Relaxed structures from a DFT study of these cases:
- W on Si's site in RuSi (Pm-3m)
- W on Ru's site in RuSi (Pm-3m)

They can include metastable forms and reference structures, such as a clean host or a free molecule. Learned potentials proposed many of the starting structures, and made any amorphous part.

A periodic cell (Ru108Si107W), relaxed in r2SCAN:
216
Lattice="8.7415 8.7415 8.7415 -8.7415 8.7415 -8.7415 -8.7415 -8.7415 8.7415" pbc="T T T"
Ru -8.743 5.828 -5.826
Ru -5.826 5.828 -5.826
Ru -5.804 8.718 -5.804
Si -7.285 7.267 -4.353
Si -4.352 7.266 -4.352
Si -4.353 10.198 -4.353
Ru -8.741 2.913 -2.914
Ru -5.828 2.913 -2.914
Ru -8.742 5.824 -2.91
Ru -5.828 5.824 -2.91
Ru -2.914 5.828 -2.914
Ru -5.826 8.74 -2.914
Ru -2.91 8.741 -2.91
Ru -2.91 11.655 -2.91
Si -10.194 1.457 -1.458
Si -7.285 1.457 -1.457
Si -4.375 1.457 -1.458
Si -10.195 4.369 -1.455
Si -7.285 4.368 -1.454
Si -4.374 4.369 -1.455
Si -1.475 4.389 -1.475
Si -7.285 7.284 -1.453
Si -4.372 7.286 -1.453
Si -1.455 7.288 -1.455
Si -4.37 10.198 -1.453
Si -1.454 10.198 -1.454
Si -1.455 13.109 -1.455
Ru -8.741 0 0
Ru -5.828 0 0
Ru -11.655 2.915 -0.001
Ru -8.741 2.913 0
Ru -5.828 2.913 0
Ru -2.914 2.915 -0.001
Ru -0.023 2.937 -0.023
Ru -8.741 5.828 0.001
Ru -5.828 5.828 0.001
Ru -2.917 5.831 0
Ru -0.001 5.828 -0.001
Ru -5.828 8.742 0
Ru -2.914 8.742 0.001
Ru 0 8.742 0
Ru -2.914 11.655 0.001
Ru 0 11.655 0
Ru -0.001 14.569 -0.001
Si -10.194 -1.458 1.457
Si -7.285 -1.457 1.457
Si -4.375 -1.458 1.457
Si -13.094 1.457 1.457
Si -10.194 1.457 1.457
Si -7.285 1.457 1.457
Si -4.375 1.457 1.457
Si -1.475 1.457 1.457
W 1.457 1.457 1.457
Si -10.194 4.372 1.457
Si -7.285 4.371 1.457
Si -4.375 4.372 1.457
Si -1.475 4.389 1.457
Si 1.457 4.389 1.457
Si -7.285 7.285 1.457
Si -4.374 7.288 1.457
Si -1.458 7.289 1.457
Si 1.457 7.289 1.457
Si -4.371 10.198 1.457
Si -1.457 10.198 1.457
Si 1.457 10.198 1.457
Si -1.458 13.108 1.457
Si 1.457 13.108 1.457
Si 1.457 16.008 1.457
Ru -8.741 -2.914 2.913
Ru -5.828 -2.914 2.913
Ru -11.655 -0.001 2.915
Ru -8.741 0 2.913
Ru -5.828 0 2.913
Ru -2.914 -0.001 2.915
Ru -0.023 -0.023 2.937
Ru -11.655 2.915 2.915
Ru -8.741 2.913 2.913
Ru -5.828 2.913 2.913
Ru -2.914 2.915 2.915
Ru -0.023 2.937 2.937
Ru 2.937 2.937 2.937
Ru -8.741 5.828 2.913
Ru -5.828 5.828 2.913
Ru -2.917 5.831 2.914
Ru -0.001 5.828 2.915
Ru 2.915 5.828 2.915
Ru -5.828 8.742 2.913
Ru -2.914 8.742 2.913
Ru 0 8.742 2.913
Ru 2.913 8.742 2.913
Ru -2.914 11.655 2.913
Ru 0 11.655 2.913
Ru 2.913 11.655 2.913
Si -10.195 -1.455 4.369
Si -7.285 -1.454 4.368
Si -4.374 -1.455 4.369
Si -1.475 -1.475 4.389
Si -10.194 1.457 4.372
Si -7.285 1.457 4.371
Si -4.375 1.457 4.372
Si -1.475 1.457 4.389
Si 1.457 1.457 4.389
Si -10.195 4.369 4.369
Si -7.285 4.368 4.368
Si -4.374 4.369 4.369
Si -1.475 4.389 4.389
Si 1.457 4.389 4.389
Si 4.389 4.389 4.389
Si -7.285 7.284 4.367
Si -4.372 7.286 4.367
Si -1.455 7.288 4.369
Si 1.457 7.289 4.372
Si 4.369 7.288 4.369
Si -4.37 10.198 4.367
Si -1.454 10.198 4.368
Si 1.457 10.198 4.371
Si 4.368 10.198 4.368
Si -1.455 13.109 4.369
Si 1.457 13.108 4.372
Si 4.369 13.109 4.369
Ru -8.743 -5.826 5.828
Ru -5.826 -5.826 5.828
Ru -8.742 -2.91 5.824
Ru -5.828 -2.91 5.824
Ru -2.914 -2.914 5.828
Ru -8.741 0.001 5.828
Ru -5.828 0.001 5.828
Ru -2.917 0 5.831
Ru -0.001 -0.001 5.828
Ru -8.741 2.913 5.828
Ru -5.828 2.913 5.828
Ru -2.917 2.914 5.831
Ru -0.001 2.915 5.828
Ru 2.915 2.915 5.828
Ru -8.742 5.824 5.824
Ru -5.828 5.824 5.824
Ru -2.914 5.828 5.828
Ru 0 5.831 5.831
Ru 2.914 5.831 5.831
Ru 5.828 5.828 5.828
Ru -5.826 8.74 5.828
Ru -2.91 8.741 5.824
Ru 0.001 8.742 5.828
Ru 2.913 8.742 5.828
Ru 5.824 8.741 5.824
Ru -2.91 11.655 5.824
Ru 5.824 11.655 5.824
Si -7.285 -4.353 7.267
Si -4.352 -4.352 7.266
Si -7.285 -1.453 7.284
Si -4.372 -1.453 7.286
Si -1.455 -1.455 7.288
Si -7.285 1.457 7.285
Si -4.374 1.457 7.288
Si -1.458 1.457 7.289
Si 1.457 1.457 7.289
Si -7.285 4.367 7.284
Si -4.372 4.367 7.286
Si -1.455 4.369 7.288
Si 1.457 4.372 7.289
Si 4.369 4.369 7.288
Si -7.285 7.267 7.267
Si -4.352 7.266 7.266
Si -1.453 7.286 7.286
Si 1.457 7.288 7.288
Si 4.367 7.286 7.286
Si 7.266 7.266 7.266
Si -4.353 10.198 7.267
Si 7.267 10.198 7.267
Ru -5.804 -5.804 8.718
Ru -5.826 -2.914 8.74
Ru -2.91 -2.91 8.741
Ru -5.828 0 8.742
Ru -2.914 0.001 8.742
Ru 0 0 8.742
Ru -5.828 2.913 8.742
Ru -2.914 2.913 8.742
Ru 0 2.913 8.742
Ru 2.913 2.913 8.742
Ru -5.826 5.828 8.74
Ru -2.91 5.824 8.741
Ru 0.001 5.828 8.742
Ru 2.913 5.828 8.742
Ru 5.824 5.824 8.741
Ru -5.804 8.718 8.718
Ru -2.914 8.74 8.74
Ru 5.828 8.74 8.74
Ru 8.718 8.718 8.718
Si -4.353 -4.353 10.198
Si -4.37 -1.453 10.198
Si -1.454 -1.454 10.198
Si -4.371 1.457 10.198
Si -1.457 1.457 10.198
Si 1.457 1.457 10.198
Si -4.37 4.367 10.198
Si -1.454 4.368 10.198
Si 1.457 4.371 10.198
Si 4.368 4.368 10.198
Si -4.353 7.267 10.198
Si 7.267 7.267 10.198
Ru -2.91 -2.91 11.655
Ru -2.914 0.001 11.655
Ru 0 0 11.655
Ru -2.914 2.913 11.655
Ru 0 2.913 11.655
Ru 2.913 2.913 11.655
Ru -2.91 5.824 11.655
Ru 5.824 5.824 11.655
Si -1.455 -1.455 13.109
Si -1.458 1.457 13.108
Si 1.457 1.457 13.108
Si -1.455 4.369 13.109
Si 1.457 4.372 13.108
Si 4.369 4.369 13.109
Ru -0.001 -0.001 14.569
Si 1.457 1.457 16.008

A periodic cell (Ru107Si108W), relaxed in r2SCAN:
216
Lattice="8.7415 8.7415 8.7415 -8.7415 8.7415 -8.7415 -8.7415 -8.7415 8.7415" pbc="T T T"
Si -7.285 7.285 -7.285
Ru -8.741 5.816 -5.816
Ru -5.829 5.829 -5.829
Ru -5.816 8.741 -5.816
Si -10.198 4.371 -4.371
Si -7.285 4.371 -4.371
Si -4.371 4.371 -4.371
Si -7.288 7.288 -4.369
Si -4.371 7.285 -4.371
Si -4.371 10.198 -4.371
Ru -11.655 2.913 -2.913
Ru -8.741 2.913 -2.913
Ru -5.828 2.913 -2.913
Ru -2.912 2.912 -2.912
Ru -8.741 5.825 -2.908
Ru -5.828 5.828 -2.914
Ru -2.913 5.828 -2.913
Ru -5.825 8.741 -2.908
Ru -2.913 8.741 -2.913
Ru -2.913 11.655 -2.913
Si -13.111 1.453 -1.453
Si -10.197 1.456 -1.456
Si -7.286 1.456 -1.456
Si -4.372 1.453 -1.453
Si -1.457 1.457 -1.457
Si -10.198 4.371 -1.456
Si -7.285 4.371 -1.456
Si -4.371 4.371 -1.457
Si -1.453 4.372 -1.453
Si -7.286 7.286 -1.455
Si -4.371 7.285 -1.456
Si -1.456 7.286 -1.456
Si -4.371 10.198 -1.456
Si -1.456 10.197 -1.456
Si -1.453 13.111 -1.453
Ru -14.501 0 0
Ru -11.625 0 0
Ru -8.741 0 0
Ru -5.858 0 0
Ru -2.982 0 0
W 0 0 0
Ru -11.649 2.916 0
Ru -8.741 2.915 0
Ru -5.834 2.916 0
Ru -2.926 2.926 0
Ru 0 2.982 0
Ru -8.741 5.827 0
Ru -5.829 5.829 0
Ru -2.916 5.834 0
Ru 0 5.858 0
Ru -5.827 8.741 0
Ru -2.915 8.741 0
Ru 0 8.741 0
Ru -2.916 11.649 0
Ru 0 11.625 0
Ru 0 14.501 0
Si -13.111 -1.453 1.453
Si -10.197 -1.456 1.456
Si -7.286 -1.456 1.456
Si -4.372 -1.453 1.453
Si -1.457 -1.456 1.457
Si -13.111 1.453 1.453
Si -10.197 1.456 1.456
Si -7.286 1.456 1.456
Si -4.372 1.453 1.453
Si -1.457 1.457 1.457
Si 1.456 1.456 1.456
Si -10.198 4.371 1.456
Si -7.285 4.371 1.456
Si -4.371 4.371 1.457
Si -1.453 4.372 1.453
Si 1.453 4.372 1.453
Si -7.286 7.286 1.455
Si -4.371 7.285 1.456
Si -1.456 7.286 1.456
Si 1.456 7.286 1.456
Si -4.371 10.198 1.456
Si -1.456 10.197 1.456
Si 1.456 10.197 1.456
Si -1.453 13.111 1.453
Si 1.453 13.111 1.453
Ru -11.655 -2.913 2.913
Ru -8.741 -2.913 2.913
Ru -5.828 -2.913 2.913
Ru -2.912 -2.912 2.912
Ru -11.649 0 2.916
Ru -8.741 0 2.915
Ru -5.834 0 2.916
Ru -2.926 0 2.926
Ru -11.655 2.913 2.913
Ru -8.741 2.913 2.913
Ru -5.828 2.913 2.913
Ru -2.912 2.912 2.912
Ru 0 2.926 2.926
Ru 2.912 2.912 2.912
Ru -8.741 5.825 2.908
Ru -5.828 5.828 2.914
Ru -2.913 5.828 2.913
Ru 0 5.834 2.916
Ru 2.913 5.828 2.913
Ru -5.825 8.741 2.908
Ru -2.913 8.741 2.913
Ru 0 8.741 2.915
Ru 2.913 8.741 2.913
Ru 0 11.649 2.916
Ru -2.913 11.655 2.913
Ru 2.913 11.655 2.913
Ru 0 0 2.982
Si -10.198 -4.371 4.371
Si -7.285 -4.371 4.371
Si -4.371 -4.371 4.371
Si -10.198 -1.456 4.371
Si -7.285 -1.456 4.371
Si -4.371 -1.457 4.371
Si -1.453 -1.453 4.372
Si -10.198 1.456 4.371
Si -7.285 1.456 4.371
Si -4.371 1.457 4.371
Si -1.453 1.453 4.372
Si 1.453 1.453 4.372
Si -10.198 4.371 4.371
Si -7.285 4.371 4.371
Si -4.371 4.371 4.371
Si -1.457 4.371 4.371
Si 1.457 4.371 4.371
Si 4.371 4.371 4.371
Si -7.288 7.288 4.369
Si -4.371 7.285 4.371
Si -1.456 7.285 4.371
Si 1.456 7.285 4.371
Si 4.371 7.285 4.371
Si -4.371 10.198 4.371
Si -1.456 10.198 4.371
Si 1.456 10.198 4.371
Si 4.371 10.198 4.371
Ru -8.741 -5.816 5.816
Ru -5.829 -5.829 5.829
Ru -8.741 -2.908 5.825
Ru -5.828 -2.914 5.828
Ru -2.913 -2.913 5.828
Ru -8.741 0 5.827
Ru -5.829 0 5.829
Ru -2.916 0 5.834
Ru -8.741 2.908 5.825
Ru -5.828 2.914 5.828
Ru -2.913 2.913 5.828
Ru 0 2.916 5.834
Ru 2.913 2.913 5.828
Ru -8.741 5.816 5.816
Ru -5.829 5.829 5.829
Ru -2.914 5.828 5.828
Ru 0 5.829 5.829
Ru 2.914 5.828 5.828
Ru 5.829 5.829 5.829
Ru -5.816 8.741 5.816
Ru -2.908 8.741 5.825
Ru 0 8.741 5.827
Ru 2.908 8.741 5.825
Ru 5.816 8.741 5.816
Ru 0 0 5.858
Si -7.285 -7.285 7.285
Si -7.288 -4.369 7.288
Si -4.371 -4.371 7.285
Si -7.286 -1.455 7.286
Si -4.371 -1.456 7.285
Si -1.456 -1.456 7.286
Si -7.286 1.455 7.286
Si -4.371 1.456 7.285
Si -1.456 1.456 7.286
Si 1.456 1.456 7.286
Si -7.288 4.369 7.288
Si -4.371 4.371 7.285
Si -1.456 4.371 7.285
Si 1.456 4.371 7.285
Si 4.371 4.371 7.285
Si -7.285 7.285 7.285
Si -4.369 7.288 7.288
Si -1.455 7.286 7.286
Si 1.455 7.286 7.286
Si 4.369 7.288 7.288
Si 7.285 7.285 7.285
Ru -5.816 -5.816 8.741
Ru -5.825 -2.908 8.741
Ru -2.913 -2.913 8.741
Ru -5.827 0 8.741
Ru -2.915 0 8.741
Ru 0 0 8.741
Ru -5.825 2.908 8.741
Ru -2.913 2.913 8.741
Ru 0 2.915 8.741
Ru 2.913 2.913 8.741
Ru -5.816 5.816 8.741
Ru -2.908 5.825 8.741
Ru 0 5.827 8.741
Ru 2.908 5.825 8.741
Ru 5.816 5.816 8.741
Si -4.371 -4.371 10.198
Si -4.371 -1.456 10.198
Si -1.456 -1.456 10.197
Si -4.371 1.456 10.198
Si -1.456 1.456 10.197
Si 1.456 1.456 10.197
Si -4.371 4.371 10.198
Si -1.456 4.371 10.198
Si 1.456 4.371 10.198
Si 4.371 4.371 10.198
Ru -2.916 0 11.649
Ru 0 0 11.625
Ru 0 2.916 11.649
Ru -2.913 -2.913 11.655
Ru -2.913 2.913 11.655
Ru 2.913 2.913 11.655
Si -1.453 -1.453 13.111
Si -1.453 1.453 13.111
Si 1.453 1.453 13.111
Ru 0 0 14.501
